Relaxed surfaces of B7N7Mo4Se2S6NiCoMnCl6 (P3)

Miller indices refer to the conventional cell with roughly a = 6.5 Å, c = 15.7 Å. A slab's termination, or an adsorbate's site, needn't be the most stable one. Unless it was free, the lattice is the bulk crystal's, which may come from another functional.

A (0001) slab (7 B, 6 Cl, 1 Co, 1 Mn, 4 Mo, 7 N, 1 Ni, 6 S and 2 Se atoms), relaxed in r2SCAN+rVV10 with the first 6 atoms held:
35
Lattice="6.5177 0 0 -3.2588 5.6445 0 0 0 26.926" pbc="T T F"
Cl 1.006 1.849 13.819
Cl -2.16 3.849 13.819
Cl 1.154 5.591 13.819
Ni 0 0 15.075
Mn 3.259 1.881 15.067
Co 0 3.763 15.072
Se 0 0 7.283
S 3.256 0.002 7.411
S 1.633 2.824 7.411
S 4.888 2.819 7.411
Mo 0.004 1.915 8.944
Mo 3.259 1.881 8.942
Mo -1.602 4.684 8.944
Mo 1.599 4.69 8.944
S 3.251 0.003 10.474
S 1.635 2.827 10.474
S 4.89 2.814 10.474
Se 0 0 10.608
Cl -1.014 1.858 16.327
Cl 2.157 3.837 16.327
Cl -1.143 5.594 16.327
B 0 0 19.645
N 0.466 1.344 19.647
N 0 3.763 19.634
N -2.328 4.569 19.647
N 1.862 5.376 19.647
N 2.794 0.538 19.679
B 4.19 0.807 19.67
B 1.862 1.613 19.67
N 4.655 2.15 19.679
B -0.466 2.419 19.65
N 2.328 2.956 19.679
B 3.724 3.225 19.67
B 1.397 4.032 19.65
B -0.931 4.839 19.65

A (0001) slab (7 B, 6 Cl, 1 Co, 1 Mn, 4 Mo, 7 N, 1 Ni, 6 S and 2 Se atoms), relaxed in r2SCAN+rVV10 with the first 14 atoms held:
35
Lattice="6.5177 0 0 -3.2588 5.6445 0 0 0 27.0187" pbc="T T F"
B 0 0 13.09
N 2.793 0.538 13.107
B 4.189 0.807 13.105
N 0.466 1.344 13.094
B 1.863 1.613 13.105
N 4.655 2.15 13.107
B -0.466 2.419 13.102
N 2.329 2.957 13.107
B 3.725 3.225 13.105
N 0 3.763 13.102
B 1.397 4.031 13.102
N -2.328 4.569 13.094
B -0.931 4.839 13.102
N 1.862 5.376 13.094
Cl 1.013 1.858 7.281
Cl -2.157 3.838 7.281
Cl 1.143 5.593 7.281
Ni 0 0 8.535
Mn 3.259 1.881 8.542
Co 0 3.763 8.539
Cl -1.009 1.853 9.792
Cl 2.158 3.844 9.792
Cl -1.149 5.592 9.792
Se 0 0 16.421
S 3.262 0 16.546
S -1.631 2.825 16.546
S 1.628 2.82 16.546
Mo -0.001 1.915 18.08
Mo 3.259 1.881 18.076
Mo -1.599 4.688 18.08
Mo 1.601 4.686 18.08
S 3.26 0.004 19.61
S 1.632 2.819 19.61
S 4.884 2.821 19.61
Se 0 0 19.741
